Relaxed crystal structures

LaPt4 (P6/mmm), relaxed in r2SCAN:
{"group": "P6/mmm", "cell": {"a": 5.428, "c": 7.375}, "sites": [["La", "1a", 0, 0, 0], ["La", "1b", 0, 0, 0.5], ["Pt", "2c", "1/3", "2/3", 0], ["Pt", "6i", 0.5, 0, 0.303]]}

KPt4 (R-3m), relaxed in r2SCAN:
{"group": "R-3m", "cell": {"a": 5.473, "c": 65.181}, "sites": [["K", "6c", 0, 0, 0.033], ["K", "6c", 0, 0, 0.0982], ["K", "6c", 0, 0, 0.1568], ["Pt", "3b", 0, 0, 0.5], ["Pt", "6c", 0, 0, 0.3001], ["Pt", "6c", 0, 0, 0.3663], ["Pt", "6c", 0, 0, 0.2339], ["Pt", "6c", 0, 0, 0.4319], ["Pt", "9e", 0.5, 0, 0], ["Pt", "18h", 0.5003, 0.4997, 0.0662], ["Pt", "18h", 0.4998, 0.5002, 0.1322]]}

BaPt4 (R-3m), relaxed in r2SCAN:
{"group": "R-3m", "cell": {"a": 5.589, "c": 65.73}, "sites": [["Ba", "6c", 0, 0, 0.0325], ["Ba", "6c", 0, 0, 0.0966], ["Ba", "6c", 0, 0, 0.1556], ["Pt", "3b", 0, 0, 0.5], ["Pt", "6c", 0, 0, 0.3003], ["Pt", "6c", 0, 0, 0.3661], ["Pt", "6c", 0, 0, 0.2344], ["Pt", "6c", 0, 0, 0.4314], ["Pt", "9e", 0.5, 0, 0], ["Pt", "18h", 0.5006, 0.4994, 0.0656], ["Pt", "18h", 0.5002, 0.4998, 0.1316]]}

BaPt4 (R-3m), relaxed in revTPSS:
{"group": "R-3m", "cell": {"a": 5.526, "c": 65.571}, "sites": [["Ba", "6c", 0, 0, 0.0326], ["Ba", "6c", 0, 0, 0.0969], ["Ba", "6c", 0, 0, 0.1558], ["Pt", "3b", 0, 0, 0.5], ["Pt", "6c", 0, 0, 0.3003], ["Pt", "6c", 0, 0, 0.3662], ["Pt", "6c", 0, 0, 0.2344], ["Pt", "6c", 0, 0, 0.4316], ["Pt", "9e", 0.5, 0, 0], ["Pt", "18h", 0.5004, 0.4996, 0.0657], ["Pt", "18h", 0.5003, 0.4997, 0.1317]]}

PdPt4 (R-3m), relaxed in r2SCAN:
{"group": "R-3m", "cell": {"a": 2.782, "c": 68.167}, "sites": [["Pd", "6c", 0, 0, 0.3497], ["Pt", "6c", 0, 0, 0.0495], ["Pt", "6c", 0, 0, 0.2502], ["Pt", "6c", 0, 0, 0.4498], ["Pt", "6c", 0, 0, 0.1499]]}

TcPt4 (R-3m), relaxed in r2SCAN:
{"group": "R-3m", "cell": {"a": 2.771, "c": 67.901}, "sites": [["Tc", "6c", 0, 0, 0.3484], ["Pt", "6c", 0, 0, 0.2859], ["Pt", "6c", 0, 0, 0.082], ["Pt", "6c", 0, 0, 0.4494], ["Pt", "6c", 0, 0, 0.1835]]}

TcPt4 (I4/m), relaxed in r2SCAN:
{"group": "I4/m", "cell": {"a": 8.773, "c": 15.667}, "sites": [["Tc", "8h", 0.1852, 0.9118, 0], ["Tc", "4e", 0, 0, 0.1152], ["Tc", "4d", 0, 0.5, 0.25], ["Pt", "4c", 0, 0.5, 0], ["Pt", "8h", 0.3941, 0.2997, 0], ["Pt", "4e", 0, 0, 0.3761], ["Pt", "16i", 0.2946, 0.0985, 0.1224], ["Pt", "16i", 0.4008, 0.805, 0.126], ["Pt", "16i", 0.2015, 0.9024, 0.2491]]}

TcPt4 (R-3m), no spin, relaxed in r2SCAN:
{"group": "R-3m", "cell": {"a": 2.754, "c": 68.759}, "sites": [["Tc", "6c", 0, 0, 0.3487], ["Pt", "6c", 0, 0, 0.0482], ["Pt", "6c", 0, 0, 0.251], ["Pt", "6c", 0, 0, 0.4495], ["Pt", "6c", 0, 0, 0.1499]]}

Tc8Pt32C (R-3m), no spin, relaxed in r2SCAN:
{"group": "R-3m", "cell": {"a": 5.55, "c": 68.484}, "sites": [["C", "3a", 0, 0, 0], ["Tc", "6c", 0, 0, 0.3488], ["Tc", "18h", 0.4894, 0.5106, 0.3498], ["Pt", "6c", 0, 0, 0.0489], ["Pt", "18h", 0.4995, 0.5005, 0.0485], ["Pt", "6c", 0, 0, 0.2505], ["Pt", "18h", 0.4998, 0.5002, 0.2506], ["Pt", "6c", 0, 0, 0.4497], ["Pt", "18h", 0.5, 0.5, 0.4498], ["Pt", "6c", 0, 0, 0.1499], ["Pt", "18h", 0.4999, 0.5001, 0.15]]}

TcPt4 (P63/mmc), no spin, relaxed in r2SCAN:
{"group": "P6_3/mmc", "cell": {"a": 2.774, "c": 22.572}, "sites": [["Tc", "2c", "1/3", "2/3", 0.25], ["Pt", "4e", 0, 0, 0.1553], ["Pt", "4f", "1/3", "2/3", 0.9482]]}

TcPt4 (R-3m), no spin, relaxed in r2SCAN:
{"group": "R-3m", "cell": {"a": 2.759, "c": 34.19}, "sites": [["Tc", "3a", 0, 0, 0], ["Pt", "6c", 0, 0, 0.201], ["Pt", "6c", 0, 0, 0.3969]]}

Tc2Pt7 (C2/m), relaxed in r2SCAN:
{"group": "C2/m", "cell": {"a": 4.816, "b": 8.264, "c": 6.778, "beta": 89.99}, "sites": [["Pt", "2a", 0, 0, 0], ["Pt", "4g", 0, 0.3384, 0], ["Tc", "4i", 0.356, 0, 0.3459], ["Pt", "8j", 0.3373, 0.3348, 0.335]]}

RuPt4 (R-3m), relaxed in r2SCAN:
{"group": "R-3m", "cell": {"a": 2.745, "c": 68.713}, "sites": [["Ru", "6c", 0, 0, 0.3482], ["Pt", "6c", 0, 0, 0.0478], ["Pt", "6c", 0, 0, 0.2514], ["Pt", "6c", 0, 0, 0.4493], ["Pt", "6c", 0, 0, 0.1498]]}

RuPt4 (R-3m), relaxed in r2SCAN:
{"group": "R-3m", "cell": {"a": 2.762, "c": 67.865}, "sites": [["Ru", "6c", 0, 0, 0.3482], ["Pt", "6c", 0, 0, 0.286], ["Pt", "6c", 0, 0, 0.0816], ["Pt", "6c", 0, 0, 0.4491], ["Pt", "6c", 0, 0, 0.1836]]}

RuPt4 (P4/nmm), relaxed in r2SCAN:
{"group": "P4/nmm", "origin": 2, "cell": {"a": 2.744, "c": 19.83}, "sites": [["Ru", "2c", 0.25, 0.25, 0.0436], ["Pt", "2c", 0.25, 0.25, 0.8573], ["Pt", "2c", 0.25, 0.25, 0.2461], ["Pt", "2c", 0.25, 0.25, 0.6518], ["Pt", "2c", 0.25, 0.25, 0.4494]]}
